Relaxed structures from a DFT study of gaseous ZrFCl; name: chlorofluorozirconium

They can include metastable forms and fragments. An ion may have rearranged or come apart. Learned potentials proposed many of the starting structures.

The neutral form of ZrFCl (1 Cl, 1 F and 1 Zr atoms, triplet), relaxed in ωB97X-D3(BJ):
3
pbc="F F F"
Zr -0.203 0.429 -0.274
F -0.827 0.931 1.464
Cl 1.03 -1.36 -1.19

The cation of ZrFCl (1 Cl, 1 F and 1 Zr atoms, charge +1, doublet), relaxed in ωB97X-D3(BJ):
3
pbc="F F F"
Zr -0.209 0.547 -0.448
F -0.741 0.802 1.297
Cl 0.95 -1.349 -0.85

The anion of ZrFCl (1 Cl, 1 F and 1 Zr atoms, charge -1, doublet), relaxed in ωB97X-D3(BJ):
3
pbc="F F F"
Zr -0.069 0.149 0.038
F -0.548 2.045 -0.194
Cl 0.617 -2.194 0.156
